Relaxed structures from a DFT study of these cases:
- Ta in place of one Mo atom 1.2 Å below the Si-terminated hexagonal MoSi2(10-11) surface
- Ta in place of one Mo atom 1.7 Å below the Si-terminated hexagonal MoSi2(10-11) surface
- Ta in place of one Mo atom 2.4 Å below the Si-terminated hexagonal MoSi2(10-11) surface
- Ta in place of one Mo atom 4.6 Å below the Si-terminated hexagonal MoSi2(10-11) surface

They can include metastable forms, forms that only their symmetry keeps from distorting, and reference structures, such as a clean host or a free molecule. Many lattices were held, and may come from another functional. Learned potentials proposed many of the starting structures, and made any amorphous part.

A slab (17 Mo, 40 Si and 1 Ta atoms), relaxed in rev-vdW-DF2 with the first 18 atoms held:
58
Lattice="8.0505 0 0 -2.6412 8.8361 0 0 0 23.8" pbc="T T F"
Si 4.406 2.539 5.5
Si 6.859 3.272 5.518
Si 3.085 6.957 5.5
Si 5.538 7.69 5.518
Si 1.932 0.578 6.096
Si 0.611 4.996 6.096
Mo 4.406 0.114 6.648
Si 6.879 0.835 6.639
Mo 3.085 4.532 6.648
Si 5.559 5.253 6.639
Mo 0.622 2.592 7.217
Mo -0.699 7.01 7.217
Si 3.085 2.107 7.795
Mo 5.548 2.862 7.786
Si 1.764 6.525 7.795
Mo 4.228 7.28 7.786
Si 0.632 0.189 8.338
Si -0.689 4.607 8.338
Si 5.501 0.479 8.896
Si 1.747 4.173 8.873
Si 4.178 4.897 8.893
Si 0.428 8.592 8.873
Si 7.311 2.183 9.501
Si 5.99 6.601 9.497
Si 2.885 6.86 10.05
Mo 1.728 1.719 10.068
Si 4.202 2.442 10.052
Mo 0.41 6.138 10.072
Mo 5.98 4.209 10.606
Mo 4.661 8.626 10.609
Mo 4.184 0.049 11.196
Si 0.399 3.706 11.219
Mo 2.862 4.461 11.189
Si -0.92 8.126 11.211
Si 5.963 1.78 11.738
Si 4.646 6.191 11.74
Si 0.347 1.344 12.337
Si -0.968 5.766 12.318
Si 2.797 2.103 12.394
Si 1.496 6.507 12.389
Si 4.601 3.821 13.022
Si 3.279 8.241 13.019
Mo 7.054 3.306 13.382
Mo -2.312 7.739 13.371
Si 1.488 4.06 13.546
Si 0.157 8.455 13.533
Mo 4.597 1.368 14.085
Mo 3.317 5.794 14.061
Mo 0.107 6.055 14.539
Ta 1.42 1.631 14.663
Si 7.018 0.903 14.797
Si 5.777 5.35 14.769
Si 3.266 3.407 15.206
Si 1.922 7.765 15.177
Si 5.817 3.037 15.728
Si 4.531 7.443 15.739
Si 0.119 3.69 15.769
Si -1.167 7.957 15.783

A slab (17 Mo, 40 Si and 1 Ta atoms), relaxed in rev-vdW-DF2 with the first 18 atoms held:
58
Lattice="8.0505 0 0 -2.6412 8.8361 0 0 0 23.8" pbc="T T F"
Si 4.406 2.539 5.5
Si 6.859 3.272 5.518
Si 3.085 6.957 5.5
Si 5.538 7.69 5.518
Si 1.932 0.578 6.096
Si 0.611 4.996 6.096
Mo 4.406 0.114 6.648
Si 6.879 0.835 6.639
Mo 3.085 4.532 6.648
Si 5.559 5.253 6.639
Mo 0.622 2.592 7.217
Mo -0.699 7.01 7.217
Si 3.085 2.107 7.795
Mo 5.548 2.862 7.786
Si 1.764 6.525 7.795
Mo 4.228 7.28 7.786
Si 0.632 0.189 8.338
Si -0.689 4.607 8.338
Si 5.498 0.478 8.893
Si 1.75 4.171 8.878
Si 4.178 4.899 8.895
Si 0.427 8.594 8.87
Si 7.311 2.182 9.498
Si 5.99 6.598 9.497
Si 2.883 6.862 10.049
Mo 1.733 1.723 10.072
Si 4.206 2.443 10.05
Mo 0.412 6.135 10.072
Mo 5.98 4.206 10.603
Mo 4.661 8.625 10.609
Mo 4.176 0.047 11.186
Si 0.404 3.708 11.214
Mo 2.87 4.478 11.211
Si -0.922 8.122 11.209
Si 5.961 1.775 11.736
Si 4.654 6.194 11.733
Si 0.345 1.345 12.321
Si -0.971 5.758 12.325
Si 2.807 2.097 12.39
Si 1.492 6.519 12.382
Si 3.273 8.239 13.028
Si 4.6 3.816 13.055
Mo 7.057 3.306 13.371
Mo 5.731 7.722 13.38
Si 1.459 4.039 13.548
Si 0.149 8.48 13.51
Mo 4.621 1.364 14.063
Ta 3.289 5.797 14.194
Mo 1.418 1.631 14.537
Mo 0.113 6.067 14.542
Si 7.088 0.895 14.794
Si 5.803 5.361 14.789
Si 3.222 3.3 15.216
Si 1.872 7.843 15.181
Si 5.833 2.992 15.731
Si 0.131 3.62 15.744
Si -1.152 8.056 15.736
Si 4.561 7.505 15.799

A slab (17 Mo, 40 Si and 1 Ta atoms), relaxed in rev-vdW-DF2 with the first 18 atoms held:
58
Lattice="8.0505 0 0 -2.6412 8.8361 0 0 0 23.8" pbc="T T F"
Si 4.406 2.539 5.5
Si 6.859 3.272 5.518
Si 3.085 6.957 5.5
Si 5.538 7.69 5.518
Si 1.932 0.578 6.096
Si 0.611 4.996 6.096
Mo 4.406 0.114 6.648
Si 6.879 0.835 6.639
Mo 3.085 4.532 6.648
Si 5.559 5.253 6.639
Mo 0.622 2.592 7.217
Mo -0.699 7.01 7.217
Si 3.085 2.107 7.795
Mo 5.548 2.862 7.786
Si 1.764 6.525 7.795
Mo 4.228 7.28 7.786
Si 0.632 0.189 8.338
Si -0.689 4.607 8.338
Si 5.499 0.481 8.891
Si 1.746 4.173 8.874
Si 4.184 4.893 8.894
Si 0.427 8.592 8.872
Si 7.309 2.184 9.503
Si 5.983 6.601 9.504
Si 2.88 6.857 10.049
Mo 1.729 1.716 10.069
Si 4.202 2.445 10.055
Mo 0.405 6.138 10.069
Mo 5.986 4.21 10.64
Mo 4.651 8.619 10.594
Mo 4.182 0.045 11.195
Si 0.414 3.698 11.223
Mo 2.871 4.465 11.188
Si -0.927 8.136 11.208
Si 5.962 1.756 11.737
Si 4.632 6.203 11.746
Si 0.343 1.336 12.323
Si -0.98 5.806 12.313
Si 2.804 2.092 12.393
Si 1.488 6.521 12.39
Si 4.558 3.841 13.042
Si 3.28 8.248 13.039
Ta 7.043 3.312 13.433
Mo 5.734 7.741 13.376
Si 1.489 4.068 13.539
Si 0.146 8.483 13.524
Mo 4.612 1.381 14.079
Mo 3.269 5.809 14.091
Mo 1.409 1.645 14.55
Mo 0.084 6.056 14.533
Si 7.07 0.909 14.848
Si 5.735 5.34 14.803
Si 3.224 3.345 15.196
Si 1.885 7.786 15.172
Si -1.179 8.028 15.743
Si 5.809 3.088 15.83
Si 0.149 3.626 15.83
Si 4.517 7.482 15.753

A slab (17 Mo, 40 Si and 1 Ta atoms), relaxed in rev-vdW-DF2 with the first 18 atoms held:
58
Lattice="8.0505 0 0 -2.6412 8.8361 0 0 0 23.8" pbc="T T F"
Si 4.406 2.539 5.5
Si 6.859 3.272 5.518
Si 3.085 6.957 5.5
Si 5.538 7.69 5.518
Si 1.932 0.578 6.096
Si 0.611 4.996 6.096
Mo 4.406 0.114 6.648
Si 6.879 0.835 6.639
Mo 3.085 4.532 6.648
Si 5.559 5.253 6.639
Mo 0.622 2.592 7.217
Mo -0.699 7.01 7.217
Si 3.085 2.107 7.795
Mo 5.548 2.862 7.786
Si 1.764 6.525 7.795
Mo 4.228 7.28 7.786
Si 0.632 0.189 8.338
Si -0.689 4.607 8.338
Si 5.499 0.47 8.894
Si 1.747 4.171 8.854
Si 4.165 4.901 8.888
Si 0.425 8.595 8.872
Si 7.308 2.178 9.502
Si 5.987 6.601 9.503
Si 4.216 2.412 10.042
Si 2.888 6.87 10.049
Mo 1.738 1.728 10.085
Mo 0.409 6.124 10.095
Mo 5.951 4.199 10.616
Mo 4.663 8.637 10.611
Mo 4.162 0.034 11.197
Si 0.353 3.689 11.24
Ta 2.84 4.453 11.209
Si -0.932 8.111 11.233
Si 4.634 6.214 11.741
Si 5.949 1.759 11.755
Si 0.334 1.338 12.347
Si -0.998 5.748 12.35
Si 2.799 2.072 12.427
Si 1.455 6.522 12.418
Si 3.26 8.232 13.046
Si 4.583 3.79 13.061
Mo 7.02 3.296 13.398
Mo 5.715 7.722 13.391
Si 1.447 4.035 13.55
Si 0.136 8.464 13.563
Mo 4.603 1.344 14.112
Mo 3.272 5.768 14.075
Mo 1.404 1.627 14.572
Mo 0.088 6.049 14.566
Si 7.067 0.913 14.809
Si 5.738 5.334 14.804
Si 3.212 3.339 15.199
Si 1.9 7.756 15.201
Si 5.81 3.052 15.774
Si 0.117 3.605 15.764
Si 4.481 7.447 15.756
Si -1.213 8.013 15.771
